Relaxed structures: ZnS0.4375Te0.5625/ZnSe on GaAs(001)

Each layer is strained to the substrate's lattice, and an alloy is one quasirandom cell.

A superlattice of the two layers (S9Se24Te15Zn48), relaxed in r2SCAN:
96
Lattice="7.9917 0 0 0 7.9917 0 0 0 34.5988" pbc="T T T"
Zn 7.971 4.014 0.538
Zn 4.011 3.962 0.579
Zn 0.112 0.011 0.694
Zn 3.859 0.036 0.746
S 1.963 0.05 2.128
Te 1.976 3.976 2.134
Te 6.006 0.014 2.212
Te 6.011 3.943 2.205
Zn 1.975 6.167 3.493
Zn 1.875 1.862 3.637
Zn 5.967 5.969 3.773
Zn 6.164 1.973 3.897
S 0.106 1.959 5.191
Te 3.93 1.967 5.225
Te 0.072 5.984 5.233
Te 3.88 6.004 5.248
Zn 0.141 0.148 6.663
Zn 0.148 3.794 6.655
Zn 3.791 3.971 6.839
Zn 3.804 0 6.88
S 1.907 0.033 8.196
Te 6.032 0.048 8.174
S 1.911 3.919 8.197
Te 6.022 3.941 8.19
Zn 1.852 5.972 9.388
Zn 1.961 1.971 9.552
Zn 6.188 6.013 9.713
Zn 5.973 1.969 9.874
S 3.879 1.931 10.958
S 0.071 1.97 10.971
S 0.119 6.027 10.975
Te 3.921 6.003 10.975
Zn 0.049 4.001 12.163
Zn 0.148 0.016 12.307
Zn 3.923 3.789 12.323
Zn 3.792 0.149 12.479
Te 6.021 0.043 13.814
Te 6.031 3.909 13.798
S 1.916 0.081 13.868
Te 1.931 3.955 13.911
Zn 1.977 6.185 15.218
Zn 5.965 5.965 15.319
Zn 1.808 1.854 15.427
Zn 6.19 1.976 15.53
Te 3.976 1.966 16.879
Te 0.006 6.011 16.886
Te 3.949 6.017 16.893
S 0.029 1.958 16.958
Zn 0.034 3.856 18.338
Zn 7.986 0.118 18.4
Zn 4.015 0.01 18.535
Zn 3.963 3.976 18.476
Se 1.962 3.971 19.849
Se 6.028 3.971 19.787
Se 1.971 0.021 19.855
Se 6.036 0.024 19.866
Zn 1.969 5.993 21.228
Zn 6.03 5.969 21.201
Zn 2.006 1.997 21.275
Zn 6.015 2.024 21.257
Se 4.015 2.005 22.648
Se 4.008 5.994 22.589
Se 0.01 2.014 22.67
Se -0.001 6 22.653
Zn 4.018 4.02 24.023
Zn 4.018 7.977 24.021
Zn 0.016 0.009 24.056
Zn 0.022 4.013 24.063
Se 2.024 0.014 25.44
Se 6.003 0.014 25.443
Se 2.028 4.017 25.438
Se 6.005 4.016 25.438
Zn 2.022 2.023 26.841
Zn 6.014 2.02 26.838
Zn 2.022 6.01 26.843
Zn 6.012 6.01 26.84
Se 0.017 2.022 28.241
Se 4.019 2.03 28.24
Se 0.016 5.997 28.234
Se 4.018 6.005 28.24
Zn 0.017 0.007 29.618
Zn 4.016 0.023 29.616
Zn 4.022 4.019 29.659
Zn 7.983 4.015 29.661
Se 2.017 0.005 31.008
Se 6.007 0.001 31.014
Se 2.009 4.016 31.036
Se 5.999 4.013 31.089
Zn 2.006 2.001 32.398
Zn 6.009 1.968 32.441
Zn 2.021 6.015 32.43
Zn 5.975 6.041 32.473
Se 0.025 1.97 33.816
Se 3.986 1.954 33.817
Se 0.019 6.048 33.821
Se 3.98 6.036 33.885
